Relaxed structures from a DFT study of Cl2 adsorbed on β-Si3N4(0001) with 6.0 NH2 and 6.0 NH per nm²

They can include metastable forms and reference structures, such as a clean host or a free molecule. Learned potentials proposed many of the starting structures, and made any amorphous part.

A slab (Cl2H45N69Si45), relaxed in r2SCAN+rVV10 with the first 60 atoms held:
161
Lattice="13.1581 0 0 -6.5791 11.3953 0 0 0 26" pbc="T T F"
H 10.907 0.976 5
H 6.859 1.361 5
H 1.971 1.461 5
H 4.328 4.775 5
H 0.28 5.159 5
H 8.55 5.26 5
H -2.251 8.573 5
H 6.859 8.957 5
H 1.971 9.058 5
H 4.546 1.866 5.36
H -0.657 2.727 5.36
H 9.268 3.005 5.359
H -2.033 5.664 5.36
H 5.922 6.525 5.36
H 2.689 6.803 5.359
H 4.546 9.463 5.36
H -0.657 10.323 5.36
H -3.89 10.602 5.359
N 8.772 0 6.197
Si 10.487 0.212 6.197
Si 7.731 1.379 6.197
Si 1.52 2.207 6.197
N -0.203 2.392 6.197
N 4.609 2.426 6.197
N 8.752 2.779 6.197
N 2.193 3.798 6.197
Si 3.908 4.011 6.197
Si 1.152 5.177 6.197
Si 8.099 6.006 6.197
N -1.97 6.225 6.197
N 6.376 6.191 6.197
N 2.173 6.577 6.197
N -4.386 7.597 6.197
Si -2.672 7.809 6.197
Si 7.731 8.975 6.197
Si 1.52 9.804 6.197
N -0.203 9.989 6.197
N 4.609 10.023 6.197
N -4.406 10.375 6.197
N 4.386 0 7.649
N 10.985 1.02 7.649
N 1.97 1.372 7.649
N 6.782 1.406 7.649
Si 5.059 1.591 7.649
Si -1.152 2.42 7.649
Si 9.251 3.586 7.649
N -2.193 3.799 7.649
N 4.406 4.818 7.649
N 0.203 5.205 7.649
N 8.549 5.171 7.649
Si -1.52 5.389 7.649
Si 5.427 6.218 7.649
Si 2.672 7.384 7.649
N 4.386 7.597 7.649
N -2.173 8.617 7.649
N 1.97 8.969 7.649
N 6.782 9.003 7.649
Si 5.059 9.188 7.649
Si -1.152 10.017 7.649
Si -3.908 11.183 7.649
N 8.772 0.001 9.126
Si 10.492 0.202 9.102
Si 7.738 1.391 9.103
Si 1.504 2.205 9.105
N -0.22 2.391 9.095
N 4.621 2.415 9.096
N 8.759 2.793 9.095
N 2.194 3.796 9.126
Si 3.912 3.997 9.093
Si 1.156 5.183 9.102
Si 8.086 6.006 9.103
N -1.961 6.21 9.097
N 6.36 6.191 9.095
N 2.181 6.587 9.098
N -4.385 7.596 9.129
Si -2.664 7.796 9.103
Si 7.74 8.988 9.101
Si 1.506 9.808 9.101
N -0.22 9.987 9.096
N 4.617 10.012 9.094
N -4.399 10.391 9.097
N 4.404 4.81 10.546
Si 2.667 7.406 10.549
N 10.988 1.002 10.556
N 1.952 1.382 10.559
N 6.798 1.414 10.558
Si 5.081 1.586 10.556
Si -1.164 2.407 10.558
Si 9.243 3.599 10.56
N 0.216 5.2 10.556
N 8.525 5.172 10.558
Si -1.503 5.383 10.559
Si 5.414 6.214 10.552
N 4.386 7.603 10.649
N -2.171 8.599 10.557
N 1.961 8.982 10.555
N 6.796 9.011 10.554
Si 5.078 9.189 10.553
Si -1.167 10.004 10.557
Si -3.915 11.205 10.56
N 4.386 0.003 10.652
N 10.962 3.797 10.653
N -0.158 2.407 11.937
N 4.581 2.469 11.933
N 8.743 2.724 11.941
N 6.413 6.226 11.947
N -2.01 6.253 11.941
N 2.149 6.53 11.922
N -0.161 10.008 11.939
N 4.568 10.054 11.937
N -4.412 10.324 11.936
Si 10.478 0.232 12.023
Si 7.717 1.36 12.033
Si 1.535 2.197 12.04
Si 3.872 4.009 11.98
Si 1.132 5.16 12.029
Si 8.117 6.004 12.023
Si -2.682 7.825 12.025
Si 7.727 8.961 12.017
Si 1.532 9.812 12.015
N 2.187 3.801 12.176
N 8.769 7.593 12.178
N 2.197 11.392 12.179
H 4.215 1.843 12.649
H 9.49 2.699 12.634
H -0.519 3.044 12.645
H -2.414 5.621 12.631
H 6.116 6.965 12.588
H 4.213 9.415 12.643
H -3.669 10.301 12.633
H -0.496 10.692 12.618
H 2.563 6.904 12.764
N 10.915 1.122 13.434
N 6.728 1.257 13.434
N 2.083 1.389 13.439
H 5.426 5.105 13.381
N 8.666 5.173 13.431
N -2.26 8.729 13.428
N 6.72 8.88 13.424
N 4.458 4.792 13.461
N 0.176 5.112 13.453
N 2.037 8.962 13.453
H 1.812 0.443 13.647
H 11.892 1.302 13.611
H 8.346 4.228 13.584
H -0.516 5.821 13.634
H -1.296 8.979 13.584
H 6.096 9.658 13.584
H 6.066 1.982 13.668
H 1.429 8.209 13.747
H 3.9 5.543 13.845
H 2.174 9.588 14.237
H 7.176 0.911 14.27
H 10.423 0.873 14.279
H 2.36 1.916 14.253
H 0.607 4.751 14.291
H 8.627 5.713 14.285
H -2.724 8.467 14.286
H 7.222 8.644 14.27
Cl 4.429 3.327 15.096
Cl 4.414 1.794 16.661

A slab (Cl2H45N69Si45), relaxed in r2SCAN+rVV10 with the first 60 atoms held:
161
Lattice="13.1581 0 0 -6.5791 11.3953 0 0 0 26" pbc="T T F"
H 10.907 0.976 5
H 6.859 1.361 5
H 1.971 1.461 5
H 4.328 4.775 5
H 0.28 5.159 5
H 8.55 5.26 5
H -2.251 8.573 5
H 6.859 8.957 5
H 1.971 9.058 5
H 4.546 1.866 5.36
H -0.657 2.727 5.36
H 9.268 3.005 5.359
H -2.033 5.664 5.36
H 5.922 6.525 5.36
H 2.689 6.803 5.359
H 4.546 9.463 5.36
H -0.657 10.323 5.36
H -3.89 10.602 5.359
N 8.772 0 6.197
Si 10.487 0.212 6.197
Si 7.731 1.379 6.197
Si 1.52 2.207 6.197
N -0.203 2.392 6.197
N 4.609 2.426 6.197
N 8.752 2.779 6.197
N 2.193 3.798 6.197
Si 3.908 4.011 6.197
Si 1.152 5.177 6.197
Si 8.099 6.006 6.197
N -1.97 6.225 6.197
N 6.376 6.191 6.197
N 2.173 6.577 6.197
N -4.386 7.597 6.197
Si -2.672 7.809 6.197
Si 7.731 8.975 6.197
Si 1.52 9.804 6.197
N -0.203 9.989 6.197
N 4.609 10.023 6.197
N -4.406 10.375 6.197
N 4.386 0 7.649
N 10.985 1.02 7.649
N 1.97 1.372 7.649
N 6.782 1.406 7.649
Si 5.059 1.591 7.649
Si -1.152 2.42 7.649
Si 9.251 3.586 7.649
N -2.193 3.799 7.649
N 4.406 4.818 7.649
N 0.203 5.205 7.649
N 8.549 5.171 7.649
Si -1.52 5.389 7.649
Si 5.427 6.218 7.649
Si 2.672 7.384 7.649
N 4.386 7.597 7.649
N -2.173 8.617 7.649
N 1.97 8.969 7.649
N 6.782 9.003 7.649
Si 5.059 9.188 7.649
Si -1.152 10.017 7.649
Si -3.908 11.183 7.649
N 8.773 0 9.128
Si 10.492 0.199 9.102
Si 7.739 1.39 9.104
Si 1.506 2.21 9.094
N -0.218 2.39 9.095
N 4.614 2.412 9.097
N 8.76 2.793 9.092
N 2.192 3.799 9.135
Si 3.915 4 9.104
Si 1.159 5.192 9.104
Si 8.084 6.008 9.101
N -1.959 6.213 9.094
N 6.358 6.189 9.096
N 2.182 6.591 9.097
N -4.387 7.599 9.127
Si -2.666 7.798 9.103
Si 7.736 8.986 9.103
Si 1.506 9.805 9.103
N -0.219 9.987 9.096
N 4.618 10.01 9.095
N -4.401 10.391 9.095
Si -1.174 2.41 10.549
N 10.992 1.001 10.556
N 1.956 1.375 10.554
N 6.799 1.42 10.556
Si 5.082 1.582 10.554
Si 9.244 3.607 10.551
N -2.193 3.802 10.641
N 4.404 4.803 10.561
N 0.219 5.218 10.561
N 8.533 5.181 10.554
Si -1.503 5.389 10.556
Si 5.415 6.207 10.559
Si 2.668 7.404 10.558
N -2.172 8.597 10.558
N 1.95 8.975 10.558
N 6.795 9.021 10.558
Si 5.074 9.187 10.56
Si -1.163 9.999 10.558
Si -3.905 11.191 10.554
N -2.191 11.392 10.645
N 4.387 7.599 10.65
N -0.16 2.445 11.93
N 4.546 2.451 11.921
N 8.752 2.733 11.926
N -2.013 6.25 11.937
N 6.422 6.216 11.938
N 2.18 6.525 11.941
N -0.161 10.014 11.94
N 4.56 10.055 11.941
N -4.409 10.332 11.946
Si 10.466 0.231 12.022
Si 7.725 1.373 12.03
Si 1.532 2.244 11.973
Si 3.906 4.026 12.03
Si 1.142 5.174 12.028
Si 8.119 6.008 12.021
Si -2.676 7.823 12.031
Si 7.724 8.957 12.021
Si 1.533 9.808 12.024
N 8.765 0.001 12.176
N 2.196 3.802 12.202
N -4.385 7.6 12.177
H 9.489 2.713 12.629
H -0.492 3.139 12.601
H -2.425 5.619 12.623
H 2.927 6.496 12.633
H 6.081 6.886 12.627
H 4.137 9.423 12.621
H -3.647 10.277 12.624
H -0.531 10.654 12.64
H 4.394 1.838 12.716
H 1.456 0.347 13.328
N 10.9 1.142 13.421
N 6.762 1.358 13.438
N 4.35 4.905 13.444
N 0.145 5.094 13.436
N 8.682 5.181 13.427
N -2.25 8.709 13.431
N 6.726 8.895 13.428
N 2.097 8.981 13.432
N 1.823 1.291 13.463
H 11.87 1.365 13.575
H 8.358 4.239 13.591
H 5.328 5.12 13.573
H -0.529 5.835 13.567
H 1.764 8.039 13.578
H -1.301 8.975 13.634
H 6.031 9.615 13.559
H 6.146 2.113 13.684
H 7.016 0.807 14.242
H 1.352 1.731 14.248
H 10.431 0.878 14.275
H 3.929 4.569 14.299
H 0.653 4.911 14.291
H 8.674 5.729 14.275
H -2.796 8.594 14.27
H 7.205 8.672 14.289
H 2.025 9.523 14.283
Cl 3.574 0.589 14.621
Cl -1.405 11.121 15.866

A slab (Cl2H45N69Si45), relaxed in r2SCAN+rVV10 with the first 60 atoms held:
161
Lattice="13.1581 0 0 -6.5791 11.3953 0 0 0 26" pbc="T T F"
H 10.907 0.976 5
H 6.859 1.361 5
H 1.971 1.461 5
H 4.328 4.775 5
H 0.28 5.159 5
H 8.55 5.26 5
H -2.251 8.573 5
H 6.859 8.957 5
H 1.971 9.058 5
H 4.546 1.866 5.36
H -0.657 2.727 5.36
H 9.268 3.005 5.359
H -2.033 5.664 5.36
H 5.922 6.525 5.36
H 2.689 6.803 5.359
H 4.546 9.463 5.36
H -0.657 10.323 5.36
H -3.89 10.602 5.359
N 8.772 0 6.197
Si 10.487 0.212 6.197
Si 7.731 1.379 6.197
Si 1.52 2.207 6.197
N -0.203 2.392 6.197
N 4.609 2.426 6.197
N 8.752 2.779 6.197
N 2.193 3.798 6.197
Si 3.908 4.011 6.197
Si 1.152 5.177 6.197
Si 8.099 6.006 6.197
N -1.97 6.225 6.197
N 6.376 6.191 6.197
N 2.173 6.577 6.197
N -4.386 7.597 6.197
Si -2.672 7.809 6.197
Si 7.731 8.975 6.197
Si 1.52 9.804 6.197
N -0.203 9.989 6.197
N 4.609 10.023 6.197
N -4.406 10.375 6.197
N 4.386 0 7.649
N 10.985 1.02 7.649
N 1.97 1.372 7.649
N 6.782 1.406 7.649
Si 5.059 1.591 7.649
Si -1.152 2.42 7.649
Si 9.251 3.586 7.649
N -2.193 3.799 7.649
N 4.406 4.818 7.649
N 0.203 5.205 7.649
N 8.549 5.171 7.649
Si -1.52 5.389 7.649
Si 5.427 6.218 7.649
Si 2.672 7.384 7.649
N 4.386 7.597 7.649
N -2.173 8.617 7.649
N 1.97 8.969 7.649
N 6.782 9.003 7.649
Si 5.059 9.188 7.649
Si -1.152 10.017 7.649
Si -3.908 11.183 7.649
N 8.774 -0.001 9.127
Si 10.493 0.199 9.102
Si 7.739 1.389 9.102
Si 1.505 2.208 9.098
N -0.22 2.391 9.096
N 4.612 2.412 9.095
N 8.758 2.793 9.094
N 2.191 3.796 9.133
Si 3.913 4.001 9.105
Si 1.158 5.191 9.104
Si 8.084 6.008 9.102
N -1.962 6.212 9.094
N 6.359 6.192 9.095
N 2.183 6.59 9.096
N -4.388 7.599 9.129
Si -2.666 7.797 9.101
Si 7.736 8.988 9.104
Si 1.508 9.804 9.102
N -0.217 9.986 9.093
N 4.621 10.011 9.096
N -4.398 10.39 9.096
Si -1.178 2.414 10.549
N 10.99 1.003 10.556
N 1.946 1.368 10.563
N 6.797 1.412 10.553
Si 5.081 1.583 10.55
Si 9.237 3.606 10.556
N 10.958 3.803 10.643
N 4.402 4.806 10.558
N 0.216 5.221 10.56
N 8.53 5.182 10.556
Si -1.505 5.388 10.557
Si 5.414 6.207 10.558
Si 2.671 7.402 10.558
N 4.389 7.602 10.648
N -2.168 8.597 10.556
N 1.951 8.972 10.556
N 6.8 9.033 10.563
Si 5.077 9.19 10.561
Si -1.157 9.999 10.554
Si -3.9 11.191 10.553
N -2.187 11.391 10.64
N -0.172 2.453 11.935
N 4.554 2.454 11.914
N 8.739 2.733 11.934
N -2.012 6.247 11.943
N 6.423 6.225 11.935
N 2.181 6.526 11.942
N -0.159 10.012 11.939
N 4.561 10.057 11.941
Si 10.465 0.232 12.02
Si 7.718 1.367 12.026
Si 1.518 2.249 11.98
Si 3.907 4.027 12.032
Si 1.145 5.173 12.025
Si 8.115 6.01 12.023
Si -2.675 7.818 12.022
Si 7.728 8.961 12.026
Si 1.537 9.804 12.021
N -4.372 10.323 11.958
N 8.765 -0.001 12.172
N 2.194 3.802 12.178
N -4.381 7.601 12.179
H 9.48 2.707 12.633
H -0.496 3.166 12.591
H -2.432 5.615 12.625
H 2.933 6.479 12.631
H 6.073 6.884 12.629
H 4.139 9.424 12.621
H -3.564 10.176 12.572
H -0.504 10.69 12.618
H 4.441 1.869 12.734
H 1.849 0.29 13.249
N 10.89 1.148 13.419
N 6.734 1.29 13.436
N 4.346 4.911 13.442
N 0.153 5.08 13.436
N 8.677 5.184 13.43
N -2.249 8.736 13.418
N 6.729 8.905 13.428
N 2.105 8.981 13.427
N 1.805 1.295 13.47
H 11.854 1.407 13.553
H 8.341 4.245 13.589
H 5.329 5.118 13.552
H -0.516 5.82 13.588
H 1.802 8.03 13.579
H -1.276 8.958 13.572
H 6.039 9.631 13.556
H 6.175 2.077 13.728
H 1.046 1.447 14.125
H 7.173 0.885 14.251
H 10.444 0.872 14.282
H 3.984 4.5 14.295
H 0.664 4.866 14.282
H 8.633 5.73 14.28
H -2.71 8.468 14.275
H 7.199 8.676 14.291
H 2.073 9.519 14.281
Cl 3.4 1.746 14.85
Cl 5.029 2.298 16.26
